Relaxed crystal structures

MgPd2H (P6222), relaxed in r2SCAN:
{"group": "P6_222", "cell": {"a": 4.973, "c": 7.055}, "sites": [["Mg", "3c", 0.5, 0, 0], ["Pd", "6i", 0.1656, 0.3312, 0], ["H", "3d", 0.5, 0, 0.5]]}

MgRhH (P4/mmm), relaxed in r2SCAN:
{"group": "P4/mmm", "cell": {"a": 3.13, "c": 3.374}, "sites": [["Mg", "1d", 0.5, 0.5, 0.5], ["Rh", "1a", 0, 0, 0], ["H", "1b", 0, 0, 0.5]]}

Mg3Ag2H2 (I4/mmm), relaxed in r2SCAN:
{"group": "I4/mmm", "cell": {"a": 3.269, "c": 18.629}, "sites": [["Mg", "2a", 0, 0, 0], ["Mg", "4e", 0, 0, 0.1874], ["Ag", "4e", 0, 0, 0.4141], ["H", "4d", 0, 0.5, 0.25]]}

Mg2PtH (I4/mcm), relaxed in PBE:
{"group": "I4/mcm", "cell": {"a": 6.545, "c": 5.437}, "sites": [["Mg", "8h", 0.1672, 0.6672, 0], ["Pt", "4a", 0, 0, 0.25], ["H", "4b", 0, 0.5, 0.25]]}

Mg2PdH (I4/mcm), relaxed in PBE:
{"group": "I4/mcm", "cell": {"a": 6.568, "c": 5.448}, "sites": [["Mg", "8h", 0.1662, 0.6662, 0], ["Pd", "4a", 0, 0, 0.25], ["H", "4b", 0, 0.5, 0.25]]}

Mg4Pt3H2 (I4/mmm), relaxed in r2SCAN:
{"group": "I4/mmm", "cell": {"a": 3.04, "c": 25.435}, "sites": [["Pt", "2a", 0, 0, 0], ["Pt", "4e", 0, 0, 0.1317], ["Mg", "4e", 0, 0, 0.4336], ["Mg", "4e", 0, 0, 0.2977], ["H", "4d", 0, 0.5, 0.25]]}

Mg2Ni2H (P4/mmm), relaxed in PBE:
{"group": "P4/mmm", "cell": {"a": 3.134, "c": 6.077}, "sites": [["Mg", "1c", 0.5, 0.5, 0], ["Mg", "1d", 0.5, 0.5, 0.5], ["Ni", "2g", 0, 0, 0.2684], ["H", "1a", 0, 0, 0]]}

Mg2Ni2H (P4/mmm), relaxed in r2SCAN:
{"group": "P4/mmm", "cell": {"a": 3.105, "c": 5.987}, "sites": [["Mg", "1c", 0.5, 0.5, 0], ["Mg", "1d", 0.5, 0.5, 0.5], ["Ni", "2g", 0, 0, 0.2687], ["H", "1a", 0, 0, 0]]}

MgRh3H (Pm-3m), relaxed in r2SCAN:
{"group": "Pm-3m", "cell": {"a": 3.902}, "sites": [["Mg", "1a", 0, 0, 0], ["Rh", "3c", 0, 0.5, 0.5], ["H", "1b", 0.5, 0.5, 0.5]]}

MgRh7H2 (Fm-3m), relaxed in PBE:
{"group": "Fm-3m", "cell": {"a": 7.809}, "sites": [["Mg", "4a", 0, 0, 0], ["Rh", "4b", 0.5, 0.5, 0.5], ["Rh", "24d", 0, 0.25, 0.25], ["H", "8c", 0.25, 0.25, 0.25]]}

MgRh7H2 (P4/mmm), relaxed in PBE:
{"group": "P4/mmm", "cell": {"a": 3.899, "c": 7.903}, "sites": [["Mg", "1a", 0, 0, 0], ["Rh", "1c", 0.5, 0.5, 0], ["Rh", "4i", 0, 0.5, 0.2607], ["Rh", "1b", 0, 0, 0.5], ["Rh", "1d", 0.5, 0.5, 0.5], ["H", "2h", 0.5, 0.5, 0.2323]]}

MgRh7H2 (Fm-3m), relaxed in r2SCAN:
{"group": "Fm-3m", "cell": {"a": 7.745}, "sites": [["Mg", "4a", 0, 0, 0], ["Rh", "4b", 0.5, 0.5, 0.5], ["Rh", "24d", 0, 0.25, 0.25], ["H", "8c", 0.25, 0.25, 0.25]]}

Mg2Rh10H3 (P-3m1), relaxed in r2SCAN:
{"group": "P-3m1", "cell": {"a": 5.493, "c": 6.732}, "sites": [["Mg", "2d", "1/3", "2/3", 0.3373], ["Rh", "1a", 0, 0, 0], ["Rh", "3e", 0.5, 0, 0], ["Rh", "6i", 0.8365, 0.1635, 0.3265], ["H", "1b", 0, 0, 0.5], ["H", "2d", "1/3", "2/3", 0.8226]]}
